Relaxed structures from a DFT study of the reaction Si-CH3 + HCl → Si-Cl + CH4 of one molecule with one Si-CH3 bond in hydrogenated amorphous silicon carbide (SiC:H) with 42% H (modelled as Si40C44H60)

They can include metastable forms, forms that only their symmetry keeps from distorting, and reference structures, such as a clean host or a free molecule. Many lattices were held, and may come from another functional. Learned potentials proposed many of the starting structures, and made any amorphous part.

A cell of the film with the gas or its products, at a minimum along the reaction's path (44 C, 1 Cl, 61 H and 40 Si atoms), relaxed in r2SCAN+rVV10:
146
Lattice="11.5108 0.0147 0.3365 0.017 11.3964 0.351 0.337 0.3487 11.2962" pbc="T T T"
C 2.77 0.756 0.309
H 0.611 6.46 0.285
H 7.36 1.245 0.357
Si 1.021 1.435 0.47
H 10.375 3.716 0.516
H 2.702 4.202 0.534
H 6.562 8.045 0.528
C 3.723 3.806 0.568
H 8.842 6.194 0.602
C 7.956 0.496 0.926
C 11.067 0.293 1.023
Si 10.286 8.06 0.973
H 5.287 10.141 1.107
Si 9.545 1.456 1.264
H 6.761 5.484 1.45
C 9.361 6.555 1.5
H 4.026 3.749 1.619
H 10.102 5.779 1.748
Si 1.631 8.899 1.712
C 0.944 2.49 2.031
H 1.646 3.332 2.073
C 5.19 10.502 2.138
H 1.861 5.692 2.232
Si 6.66 0.16 2.29
H 4.66 6.682 2.285
Si 3.506 11.415 2.265
H 7.71 4.3 2.351
H 6.656 8.458 2.378
C 11.182 8.881 2.446
H 6.138 1.552 2.496
H 11.455 2.929 2.516
C 7.09 5.202 2.462
H 9.563 1.933 2.678
Si 2.268 7.036 2.72
H 8.241 8.988 2.795
Si 8.234 6.638 2.944
C 2.706 9.852 2.936
Si 10.966 10.657 2.885
H 6.203 4.936 3.031
H 3.709 2.249 3.097
C 4.138 7.188 3.112
C 7.427 8.32 3.142
Si 4.376 9.106 3.217
C 3.288 1.254 3.287
H 9.585 10.818 3.391
Si 1.44 1.449 3.565
H 11.369 4.971 3.817
C 0.589 11.15 4.033
H 3.783 0.865 4.185
C 1.187 7.714 4.199
Si 10.83 8.078 4.215
H 4.072 4.788 4.306
H 1.846 5.058 4.32
C 7.236 11.021 4.366
C 9.338 6.636 4.458
Si 1.756 9.677 4.506
H 8.271 11.336 4.506
H 6.611 0.239 4.698
H 0.592 3.412 4.66
Si 4.471 6.18 4.699
Si 6.876 9.209 4.732
H 8.522 3.698 4.752
Si 10.422 5.239 4.94
H 9.987 2.755 5.023
H 6.423 4.774 4.95
C 5.028 9.255 4.954
H 9.739 0.42 5.088
C 1.187 2.595 5.078
H 2.184 3.041 5.219
Si 1.555 6.199 5.214
C 9.464 3.67 5.317
C 6.233 5.763 5.384
H 4.764 8.289 5.414
H 4.473 0.342 5.825
Si 7.943 6.579 5.811
C 10.547 9.15 5.78
Si 10.96 11.026 5.776
C 3.158 6.598 6.079
C 7.525 8.318 6.281
H 5.926 5.518 6.414
C 11.443 5.918 6.416
C 2.475 9.805 6.403
Si 4.354 10.265 6.367
H 8.222 11.477 6.537
Si 0.548 2.12 6.795
H 3.388 5.862 6.866
Si 9.032 9.148 6.907
Si 11.356 7.783 7
Si 2.286 8.033 7.021
C 11.499 0.335 7.075
Si 9.142 3.776 7.147
C 8.406 5.536 7.381
C 8.434 10.897 7.439
H 5.354 7.145 7.535
H 8.092 2.813 7.586
Si 0.233 4.908 7.623
H 1.687 4.583 7.725
H 7.39 5.255 7.704
Si 6.347 8.225 7.742
H 3.746 0.395 7.937
C 5.455 9.857 7.877
Si 1.486 10.767 7.867
H 6.347 1.051 7.953
C 10.764 3.339 8.028
C 9.968 8.084 8.236
H 4.487 2.837 8.446
Si 6.844 11.04 8.437
Si 9.934 11.398 8.433
C 2.801 0.289 8.486
Si 2.138 2.047 8.592
Si 8.845 6.72 8.78
C 2.683 7.78 8.829
H 4.821 9.822 8.774
H 2.525 6.706 9.015
H 3.75 7.962 9.008
C 3.649 3.029 9.129
H 3.478 4.114 9.141
H 11.493 5.773 9.147
C 7.295 7.655 9.29
C 0.606 10.046 9.423
Si 10.371 9.429 9.457
C 9.891 0.888 9.689
Si 10.65 2.608 9.795
H 6.608 6.935 9.761
C 0.88 2.017 9.942
Cl 6.949 4.146 9.982
H 9.363 5.971 9.954
Si 1.652 8.686 10.106
C 7.203 10.656 10.214
H 11.448 6.975 10.497
H 4.757 11.022 10.474
Si 3.304 11.179 10.615
Si 7.667 8.897 10.65
H 6.349 11.03 10.779
Si 11.553 11.691 10.785
H 5.532 1.993 10.942
Si 4.144 2.537 10.907
C 0.465 7.546 10.925
C 9.459 9.4 11.122
Si 8.753 11.226 11.063
H 6.76 4.152 11.252
C 2.736 9.538 11.319
C 10.007 3.329 11.406
H 9.029 3.811 11.353
H 4.686 4.902 11.363
H 3.667 8.96 11.479

A cell of the film with the gas or its products, at a minimum along the reaction's path (44 C, 1 Cl, 61 H and 40 Si atoms), relaxed in r2SCAN+rVV10:
146
Lattice="11.5108 0.0147 0.3365 0.017 11.3964 0.351 0.337 0.3487 11.2962" pbc="T T T"
C 2.971 0.773 0.189
H 0.616 6.459 0.26
H 7.453 1.218 0.397
Si 1.158 1.444 0.378
H 10.254 3.775 0.443
H 6.574 8.083 0.508
H 8.859 6.184 0.606
H 3.269 3.787 0.685
H 4.268 5.246 0.79
C 8.05 0.451 0.934
C 11.191 0.294 0.979
Si 10.292 8.062 0.957
H 5.359 10.108 1.095
Si 9.63 1.443 1.226
C 3.891 4.388 1.351
H 6.885 5.3 1.459
C 9.382 6.554 1.498
H 4.729 3.798 1.709
H 10.137 5.79 1.739
Si 1.618 8.923 1.703
C 1.043 2.488 1.943
H 1.732 3.337 2.002
C 5.26 10.482 2.123
H 3.291 4.714 2.192
H 1.686 5.79 2.234
Si 3.603 11.431 2.207
Si 6.744 0.124 2.288
H 4.658 6.697 2.292
H 11.545 2.918 2.38
H 6.624 8.371 2.383
C 11.175 8.891 2.438
H 6.223 1.512 2.501
H 7.769 4.227 2.523
C 7.159 5.141 2.511
H 9.671 1.952 2.628
Si 2.243 7.074 2.72
H 8.202 8.96 2.736
Si 8.259 6.612 2.946
C 2.74 9.888 2.887
Si 11.017 10.679 2.852
H 3.754 2.275 3.022
H 6.24 4.937 3.053
C 4.123 7.19 3.113
C 7.421 8.278 3.127
C 3.349 1.275 3.221
Si 4.395 9.108 3.196
H 9.639 10.907 3.332
Si 1.496 1.457 3.504
H 11.374 4.95 3.807
C 0.626 11.167 4.007
H 3.857 0.892 4.115
C 1.202 7.761 4.2
Si 10.837 8.094 4.21
H 4.08 4.79 4.348
H 1.868 5.1 4.284
C 7.298 10.976 4.362
C 9.359 6.638 4.461
Si 1.795 9.705 4.476
H 8.342 11.256 4.502
H 0.598 3.407 4.583
H 6.693 0.212 4.693
Si 4.478 6.187 4.703
Si 6.894 9.178 4.718
H 8.523 3.713 4.753
Si 10.436 5.236 4.933
C 5.046 9.255 4.932
C 1.211 2.607 5.011
H 9.98 2.756 5.011
H 6.416 4.771 4.962
H 9.773 0.442 5.056
H 2.195 3.079 5.159
Si 1.572 6.228 5.196
C 9.464 3.672 5.316
C 6.241 5.766 5.387
H 4.764 8.297 5.398
Si 10.987 11.038 5.744
H 4.5 0.353 5.782
Si 7.955 6.564 5.815
C 10.559 9.167 5.766
C 3.169 6.613 6.073
C 7.542 8.305 6.272
Si 4.386 10.277 6.337
H 5.931 5.534 6.421
C 11.464 5.927 6.395
C 2.506 9.818 6.376
H 8.262 11.468 6.506
Si 0.566 2.127 6.728
H 3.385 5.874 6.861
Si 9.049 9.142 6.887
C 11.53 0.343 7.041
Si 11.372 7.79 6.981
Si 2.305 8.05 7.004
Si 9.154 3.768 7.148
C 8.409 5.518 7.392
C 8.475 10.889 7.407
H 5.351 7.164 7.521
H 8.122 2.803 7.623
Si 0.25 4.913 7.598
H 1.705 4.61 7.699
H 7.403 5.218 7.742
Si 6.359 8.229 7.726
H 6.43 1.062 7.836
C 5.492 9.874 7.84
Si 1.515 10.772 7.827
H 3.781 0.378 7.875
C 10.799 3.334 7.99
C 9.979 8.068 8.217
C 2.844 0.303 8.442
H 4.247 3.524 8.356
Si 6.889 11.052 8.39
Si 9.97 11.391 8.4
Si 2.147 2.06 8.511
H 4.861 9.851 8.738
Si 8.847 6.714 8.774
C 2.704 7.791 8.812
H 2.577 6.712 8.984
H 3.765 8.001 8.999
C 3.511 3.222 9.113
H 11.486 5.763 9.128
C 7.297 7.654 9.278
Si 10.392 9.421 9.423
C 0.63 10.039 9.373
H 5.147 1.196 9.534
H 3.047 4.122 9.531
C 9.935 0.874 9.661
Si 10.689 2.592 9.753
H 6.611 6.936 9.759
C 0.926 1.999 9.88
H 9.326 5.952 9.962
Si 1.639 8.667 10.076
C 7.231 10.682 10.18
Si 4.436 2.182 10.354
H 4.743 10.643 10.425
H 11.418 6.952 10.494
Si 7.679 8.912 10.623
Si 3.352 11.09 10.554
H 6.374 11.055 10.742
Si 11.603 11.678 10.745
Cl 6.17 3.218 10.921
C 0.455 7.534 10.899
Si 8.792 11.223 11.038
C 9.48 9.396 11.085
H 8.953 3.665 11.246
C 9.985 3.304 11.334
C 2.678 9.526 11.31
H 3.608 8.953 11.489

A cell of the film after the reaction, with the volatile product taken out (43 C, 1 Cl, 57 H and 40 Si atoms), relaxed in r2SCAN+rVV10:
141
Lattice="11.5108 0.0147 0.3365 0.017 11.3964 0.351 0.337 0.3487 11.2962" pbc="T T T"
C 2.831 0.703 0.311
H 0.642 6.384 0.298
H 7.377 1.144 0.393
Si 1.056 1.381 0.469
H 10.162 3.723 0.472
H 8.89 6.098 0.638
H 6.592 7.96 0.557
Cl 4.131 3.737 0.771
C 11.102 0.233 1.033
C 7.982 0.394 0.951
Si 10.31 7.982 0.995
H 5.314 10.052 1.13
Si 9.556 1.385 1.263
H 6.892 5.248 1.453
C 9.398 6.475 1.535
Si 1.647 8.828 1.732
H 10.15 5.713 1.795
C 0.995 2.439 2.021
H 1.729 3.257 2.035
H 1.875 5.618 2.231
C 5.216 10.417 2.159
H 4.674 6.601 2.303
Si 3.542 11.343 2.287
H 6.654 8.348 2.408
H 6.172 1.456 2.525
H 11.517 2.907 2.493
H 7.728 4.167 2.549
C 7.135 5.092 2.513
C 11.197 8.817 2.465
H 9.592 1.892 2.666
Si 2.282 6.957 2.73
Si 6.707 11.463 2.67
H 8.238 8.901 2.8
C 2.727 9.783 2.95
Si 10.988 10.596 2.897
H 6.196 4.902 3.026
Si 8.253 6.546 2.969
H 3.736 2.182 3.083
C 4.15 7.108 3.128
C 7.437 8.226 3.163
Si 4.393 9.024 3.235
C 3.316 1.191 3.296
H 9.607 10.771 3.397
Si 1.466 1.39 3.565
H 11.371 4.877 3.844
C 0.608 11.087 4.046
H 3.808 0.81 4.199
C 1.202 7.643 4.214
Si 10.844 8.005 4.237
H 4.078 4.708 4.328
H 1.855 4.989 4.327
C 7.264 10.922 4.393
C 9.35 6.557 4.49
Si 1.774 9.609 4.519
H 8.301 11.228 4.532
H 0.594 3.339 4.663
Si 4.481 6.097 4.716
H 8.521 3.625 4.781
Si 6.892 9.114 4.755
H 9.982 2.674 5.047
H 6.431 4.695 4.953
Si 10.428 5.157 4.967
C 5.044 9.169 4.973
H 9.755 0.346 5.109
C 1.2 2.53 5.081
H 6.662 11.543 5.075
H 2.191 2.988 5.22
Si 1.568 6.125 5.227
C 9.461 3.589 5.347
C 6.242 5.677 5.405
H 4.773 8.205 5.433
H 4.498 0.259 5.839
Si 7.948 6.488 5.842
C 10.561 9.077 5.803
Si 10.979 10.954 5.789
C 3.168 6.522 6.096
C 7.537 8.229 6.309
H 5.933 5.415 6.431
C 11.458 5.841 6.435
C 2.492 9.731 6.42
Si 4.374 10.183 6.383
H 8.237 11.388 6.556
Si 0.562 2.05 6.796
H 3.395 5.785 6.884
Si 9.045 9.062 6.93
Si 11.371 7.703 7.019
Si 2.301 7.958 7.038
C 11.52 0.263 7.089
Si 9.147 3.691 7.178
C 8.406 5.442 7.419
C 8.45 10.812 7.46
Si 0.239 4.832 7.643
H 5.362 7.059 7.554
H 8.108 2.73 7.652
H 1.694 4.521 7.757
H 7.398 5.149 7.769
Si 6.356 8.136 7.767
H 3.769 0.334 7.941
C 5.47 9.772 7.896
Si 1.508 10.698 7.878
H 6.359 0.961 7.978
C 10.781 3.256 8.036
C 9.982 7.991 8.26
Si 9.955 11.31 8.445
H 4.437 3.051 8.477
Si 6.861 10.951 8.458
Si 2.148 1.988 8.598
Si 8.852 6.63 8.807
C 2.703 7.706 8.846
H 4.833 9.74 8.791
C 2.842 11.632 8.845
H 2.545 6.634 9.035
H 3.77 7.886 9.022
C 3.599 3.046 9.188
H 11.476 5.689 9.168
H 3.282 4.086 9.336
C 7.301 7.56 9.317
C 0.631 9.972 9.434
Si 10.396 9.344 9.471
C 9.911 0.796 9.702
Si 10.657 2.522 9.796
H 6.617 6.838 9.796
C 0.893 1.946 9.948
H 9.332 5.863 9.99
Si 1.675 8.613 10.123
C 7.223 10.564 10.234
H 11.473 6.905 10.515
H 4.779 10.926 10.468
Si 3.33 11.104 10.617
H 5.624 1.884 10.71
Si 7.687 8.805 10.673
H 6.37 10.932 10.803
Si 11.575 11.615 10.798
Si 4.236 2.403 10.85
C 0.491 7.474 10.945
C 9.483 9.312 11.134
Si 8.775 11.134 11.081
H 8.877 3.579 11.25
C 2.752 9.476 11.337
C 9.915 3.236 11.361
H 3.685 8.903 11.505

A cell of the film after the gas was taken out (44 C, 60 H and 40 Si atoms), relaxed in r2SCAN+rVV10:
144
Lattice="11.5108 0.0147 0.3365 0.017 11.3964 0.351 0.337 0.3487 11.2962" pbc="T T T"
C 2.808 0.778 0.289
H 0.603 6.467 0.285
H 7.348 1.229 0.376
Si 1.042 1.454 0.448
H 10.135 3.808 0.453
H 6.556 8.049 0.537
C 4.151 3.706 0.596
H 8.852 6.184 0.621
H 3.228 4.276 0.744
C 7.955 0.481 0.934
C 11.076 0.317 1.017
Si 10.276 8.066 0.977
H 5.286 10.138 1.111
Si 9.531 1.469 1.246
H 6.842 5.355 1.446
C 9.364 6.558 1.517
H 4.597 3.505 1.574
Si 1.617 8.91 1.712
H 10.114 5.794 1.774
C 0.979 2.518 2.001
H 1.719 3.331 2.03
C 5.187 10.499 2.141
H 1.85 5.701 2.219
Si 6.661 0.148 2.299
H 4.645 6.682 2.287
Si 3.511 11.424 2.26
H 6.639 8.447 2.387
C 11.167 8.897 2.448
H 6.142 1.539 2.505
H 11.506 2.998 2.468
H 7.704 4.258 2.506
C 7.103 5.178 2.498
H 9.568 1.979 2.649
Si 2.253 7.044 2.717
H 8.223 8.983 2.799
C 2.698 9.863 2.932
Si 10.959 10.678 2.879
H 6.176 4.977 3.028
Si 8.224 6.632 2.954
H 3.704 2.259 3.092
C 4.122 7.191 3.112
C 7.413 8.312 3.148
Si 4.365 9.108 3.217
C 3.286 1.264 3.282
H 9.579 10.853 3.38
Si 1.436 1.466 3.55
H 11.339 4.957 3.827
C 0.579 11.166 4.029
H 3.777 0.874 4.182
C 1.173 7.722 4.197
Si 10.815 8.087 4.22
H 4.05 4.791 4.305
H 1.825 5.069 4.311
C 7.232 11.008 4.376
C 9.321 6.638 4.473
Si 1.746 9.69 4.502
H 8.269 11.316 4.516
H 0.559 3.415 4.646
H 6.611 0.232 4.706
Si 4.452 6.181 4.7
Si 6.863 9.199 4.738
H 8.489 3.708 4.767
H 9.949 2.755 5.032
H 6.401 4.773 4.952
Si 10.398 5.237 4.952
C 5.014 9.253 4.956
H 9.727 0.427 5.091
C 1.17 2.608 5.063
H 2.159 3.071 5.2
Si 1.538 6.205 5.211
C 9.43 3.671 5.332
C 6.211 5.76 5.391
H 4.744 8.287 5.414
H 4.467 0.342 5.821
Si 7.919 6.571 5.826
C 10.534 9.158 5.786
Si 10.951 11.036 5.774
C 3.139 6.601 6.079
C 7.508 8.313 6.291
H 5.902 5.511 6.42
C 11.428 5.921 6.418
C 2.464 9.811 6.402
Si 4.345 10.266 6.366
H 8.211 11.472 6.538
Si 0.54 2.13 6.783
H 3.367 5.864 6.867
Si 9.017 9.146 6.912
Si 11.341 7.784 7.003
Si 2.271 8.039 7.02
C 11.492 0.343 7.072
Si 9.119 3.772 7.164
C 8.377 5.525 7.404
C 8.423 10.895 7.441
H 5.333 7.145 7.539
H 8.079 2.813 7.639
H 1.665 4.606 7.743
Si 6.327 8.222 7.75
H 7.369 5.231 7.752
H 3.743 0.412 7.928
C 5.442 9.857 7.878
Si 1.48 10.779 7.864
H 6.334 1.047 7.952
C 10.754 3.338 8.019
Si 11.721 4.928 7.964
C 9.952 8.074 8.244
H 4.419 3.069 8.432
Si 6.833 11.038 8.438
Si 9.928 11.394 8.428
C 2.798 0.313 8.48
Si 2.129 2.07 8.585
Si 8.822 6.715 8.79
C 2.669 7.785 8.828
H 4.806 9.828 8.774
H 2.507 6.712 9.011
H 3.736 7.963 9.007
C 3.59 3.112 9.153
H 11.443 5.771 9.151
H 3.304 4.167 9.261
C 7.271 7.646 9.3
C 0.6 10.053 9.418
Si 10.365 9.428 9.455
C 9.884 0.88 9.686
Si 10.634 2.604 9.779
H 6.585 6.926 9.778
C 0.868 2.028 9.93
H 9.3 5.948 9.975
Si 1.642 8.693 10.105
C 7.195 10.653 10.214
H 11.437 6.983 10.5
H 4.749 10.977 10.456
Si 3.305 11.184 10.606
H 5.584 1.909 10.657
Si 7.655 8.894 10.655
H 6.342 11.028 10.78
Si 11.549 11.698 10.781
Si 4.23 2.516 10.852
C 0.455 7.554 10.927
C 9.451 9.397 11.119
Si 8.746 11.221 11.063
H 8.852 3.662 11.229
C 9.89 3.32 11.343
H 5.185 4.699 11.339
C 2.719 9.551 11.319
H 3.651 8.976 11.485

A cell of the film after the reaction, with the volatile product taken out (43 C, 1 Cl, 57 H and 40 Si atoms), relaxed in r2SCAN+rVV10:
141
Lattice="10.943 0.0954 0.0464 0.0958 11.2304 -0.11 0.0471 -0.1086 11.5707" pbc="T T T"
H 4.621 2.22 0
Si 9.509 3.242 0.033
Si 8.286 5.876 0.039
H 0.646 7.452 0
C 7.778 4.083 0.062
H 7.052 8.019 0.106
H 7.797 11.005 0.099
H 2.964 1.2 0.181
C 6.776 6.961 0.218
H 5.5 11.133 0.244
Si 3.922 4.473 0.38
H 9.963 9.81 0.44
C 10.755 10.556 0.574
Si 1.48 9.634 0.71
Si 2.965 6.997 0.84
C 1.288 7.79 0.818
H 2.682 3.965 1.041
H 10.508 6.025 1.026
C 4.381 8.188 1.16
C 6.896 1.922 1.52
C 9.5 6.031 1.454
H 10.527 11.131 1.481
H 5.938 1.39 1.612
Si 6.827 3.84 1.688
C 5.242 4.945 1.674
Si 5.721 6.875 1.729
H 0.243 2.977 1.791
C 10.087 3.102 1.815
H 0.798 7.508 1.751
H 9.372 7.011 1.912
H 2.894 6.061 1.999
H 2.675 0.071 2.098
C 2.398 10.29 2.195
H 9.731 2.203 2.334
H 7.489 1.539 2.365
H 4.757 4.65 2.613
Si 3.769 9.111 2.647
Si 9.473 4.651 2.717
H 7.568 7.777 3.012
H 1.726 10.369 3.059
C 7.702 4.371 3.3
H 4.56 1.231 3.402
C 6.617 7.338 3.366
H 3.091 7.984 3.383
Cl 10.318 8.137 3.73
H 9.272 0.265 3.827
H 10.406 4.933 3.844
H 7.742 3.473 3.944
C 4.899 9.811 3.915
H 4.537 5.716 3.995
H 2.052 1.541 4.137
H 11.037 11.054 4.058
H 5.242 2.889 4.309
H 7.434 0.546 4.416
Si 6.934 5.785 4.353
Si 5.004 0.348 4.508
C 10.038 11.131 4.503
Si 6.114 8.643 4.678
C 5.109 5.503 4.908
H 2.564 3.822 5.069
Si 9.491 9.469 5.083
C 6.694 0.749 5.198
H 9.158 5.958 5.225
H 2.375 9.161 5.288
H 6.772 1.811 5.44
H 2.822 6.771 5.381
Si 4.887 3.755 5.452
C 7.681 9.265 5.519
Si 3.781 9.633 5.459
Si 2.41 1.531 5.586
H 9.713 2.409 5.599
C 8.203 6.085 5.758
C 3.741 0.265 5.918
C 3.046 3.314 5.934
H 0.884 5.915 5.855
Si 10.057 1.047 6.093
H 0.198 4.314 6.081
Si 4.129 6.607 6.08
H 1.228 10.978 6.122
C 4.912 8.289 6.226
C 0.95 0.801 6.531
Si 7.309 10.884 6.533
C 0.72 5.128 6.6
Si 8.314 7.84 6.643
C 10.008 8.795 6.743
C 6.168 3.789 6.821
H 10.956 8.251 6.769
Si 7.841 4.684 7.051
H 6.399 2.783 7.18
Si 2.328 4.461 7.308
H 9.896 3.207 7.41
H 10.99 5.607 7.421
C 8.852 0.416 7.464
H 5.21 1.754 7.526
Si 4.423 0.528 7.607
C 3.724 5.695 7.674
C 5.882 10.524 7.829
C 9.005 3.422 8.008
H 1.292 7.239 7.987
Si 5.639 8.622 7.954
H 2.715 9.564 8.053
Si 9.827 10.122 8.122
Si 5.036 4.433 8.188
C 7.367 7.893 8.267
Si 1.273 0.78 8.363
H 0.43 1.887 8.85
H 9.412 4.037 8.819
Si 7.63 6.091 8.811
C 3.122 0.996 8.944
Si 8.579 1.754 8.873
C 1.592 7.445 9.019
C 0.422 10.554 9.028
C 2.057 3.821 9.067
Si 3.315 6.7 9.228
Si 1.789 9.29 9.22
Si 3.64 2.841 9.344
H 1.128 3.294 9.254
Si 8.093 9.281 9.431
C 6.181 5.06 9.501
C 4.753 7.905 9.496
Si 6.453 11.034 9.521
H 2.009 4.723 9.687
H 9.914 5.481 9.735
H 0.855 6.969 9.67
C 6.935 1.613 9.8
H 9.524 7.183 9.949
C 9.103 6.174 9.965
Si 6.439 3.405 10.411
Si 5.48 6.438 10.508
Si 3.36 0.172 10.646
C 9.432 1.542 10.633
Si 10.836 0.354 10.8
H 8.545 8.778 10.75
C 2.629 9.743 10.788
C 5.181 10.69 10.837
C 4.67 3.005 10.941
H 1.106 1.09 11.013
H 10.542 4.046 10.971
C 3.692 5.924 10.954
Si 4.371 9.002 11.008
Si 7.772 1.119 11.465

A cell of the film with the gas or its products, at a minimum along the reaction's path (44 C, 1 Cl, 61 H and 40 Si atoms), relaxed in r2SCAN+rVV10:
146
Lattice="11.4474 0.0899 0.2457 0.0923 10.924 -0.1013 0.2457 -0.1011 11.2469" pbc="T T T"
H 2.973 6.246 0.01
C 1.92 2.581 0.144
Si 3.057 1.071 0.306
H 6.257 9.523 0.401
C 3.474 5.384 0.46
H 2.797 9.604 0.599
C 2.139 10.483 0.55
H 5.373 0.653 1.01
C 9.478 5.102 1.029
Si 5.201 5.902 0.979
C 8.589 8.163 1.013
Si 10.448 8.751 1.049
C 10.58 2.136 1.058
H 7.35 2.803 1.067
H 10.488 5.487 1.223
H 1.989 7.533 1.181
H 4.894 7.315 1.256
H 3.015 5.268 1.447
H 11.135 7.513 1.436
C 4.492 1.066 1.519
Si 9.556 0.631 1.587
Si 0.714 2.723 1.628
H 5.477 3.714 1.808
H 4.762 2.042 1.924
H 9.035 4.897 2.017
H 1.294 6.13 2.026
H 0.616 4.114 2.137
Si 1.204 10.678 2.124
C 1.782 7.098 2.158
H 7.086 10.071 2.216
C 5.651 4.66 2.342
C 10.848 10.191 2.261
H 4.271 0.398 2.358
H 7.264 1.145 2.427
H 6.735 4.684 2.522
H 2.71 6.988 2.719
H 1.115 7.755 2.696
H 5.435 8.209 2.661
Si 7.707 8.823 2.697
H 6.439 6.788 2.812
C 8.262 1.206 2.873
C 1.258 1.492 2.886
H 8.494 2.271 2.99
H 2.317 1.653 3.125
C 6.256 7.775 3.237
Cl 2.516 9.733 3.488
H 10.739 7.954 3.623
H 3.377 5.097 3.712
H 8.628 6.256 3.66
H 0.727 1.592 3.835
Si 10.475 9.375 3.941
H 4.465 2.037 3.97
Si 4.743 4.561 3.979
H 7.893 3.6 4.076
H 10.636 4.468 4.154
C 8.663 9.445 4.239
H 0.902 6.924 4.273
Si 8.272 0.471 4.62
H 10.552 1.516 4.633
H 5.089 9.94 4.64
C 4.596 2.819 4.724
C 8.744 6.33 4.751
Si 5.55 7.424 4.942
H 4.137 7.895 5.032
C 7.714 3.568 5.156
Si 10.445 5.513 5.216
C 0.418 6.579 5.179
H 0.922 9.975 5.247
C 5.584 5.611 5.283
C 9.825 1.406 5.441
H 2.006 2.166 5.439
Si 8.419 8.021 5.516
Si 7.406 5.331 5.615
C 11.338 9.719 5.616
Si 6.175 2.565 5.679
H 2.697 5.175 5.71
H 1.143 5.988 5.741
C 6.741 0.771 5.809
Si 5.848 10.044 5.916
Si 3.218 2.759 6.06
Si 9.209 3.061 6.159
C 6.657 8.27 6.185
H 8.191 10.001 6.335
C 3.062 4.552 6.528
Si 11.336 8.076 6.547
Si 10.297 0.072 6.692
C 10.246 4.606 6.856
Si 4.811 5.032 6.919
C 9.557 7.791 7.039
C 8.732 10.443 7.158
H 0.854 2.816 7.335
C 5.758 3.42 7.351
H 2.429 4.704 7.401
H 4.295 8.932 7.358
C 4.808 9.895 7.445
Si 7.537 0.953 7.515
C 7.612 5.72 7.499
H 1.685 7.006 7.6
H 4.039 10.646 7.578
C 8.469 2.564 7.719
H 2.904 0.956 7.849
C 3.428 1.909 7.774
Si 9.362 6.096 7.838
C 0.95 7.786 7.831
Si 6.569 7.306 7.881
H 4.005 7.08 8.05
H 1.532 8.696 8.029
Si 7.306 3.992 8.171
Si 11.454 3.974 8.161
C 4.902 6.458 8.168
H 0.404 0.675 8.3
H 0.846 5.022 8.346
Si 8.866 9.022 8.27
C 10.811 0.448 8.446
H 2.779 2.59 8.352
Si 5.108 2.216 8.64
Si 9.682 1.89 8.931
C 6.456 0.83 9.046
Si 5.874 9.991 8.991
H 2.134 10.151 9.097
H 4.849 6.055 9.189
C 7.254 8.648 9.17
H 2.756 4.314 9.416
C 9.922 6.39 9.689
Si 11.575 7.462 9.721
Si 10.194 10.138 9.707
C 10.834 3.102 9.773
H 10.416 5.434 9.936
H 4.966 9.723 10.136
H 3.833 0.753 10.187
H 6.623 6.424 10.235
Si 7.96 1.212 10.294
C 5.06 3.119 10.287
H 1.082 6.52 10.251
Si 1.297 10.329 10.315
Si 6.793 3.996 10.387
Si 0.552 1.795 10.528
C 11.416 9.102 10.627
Si 3.355 3.808 10.677
H 5.248 2.324 11.017
C 6.936 5.76 11.052
Si 7.835 9.153 11.054
C 8.947 10.735 11.084
C 7.951 2.815 11.28
Si 9.792 3.342 11.408
Si 8.771 6.343 11.362
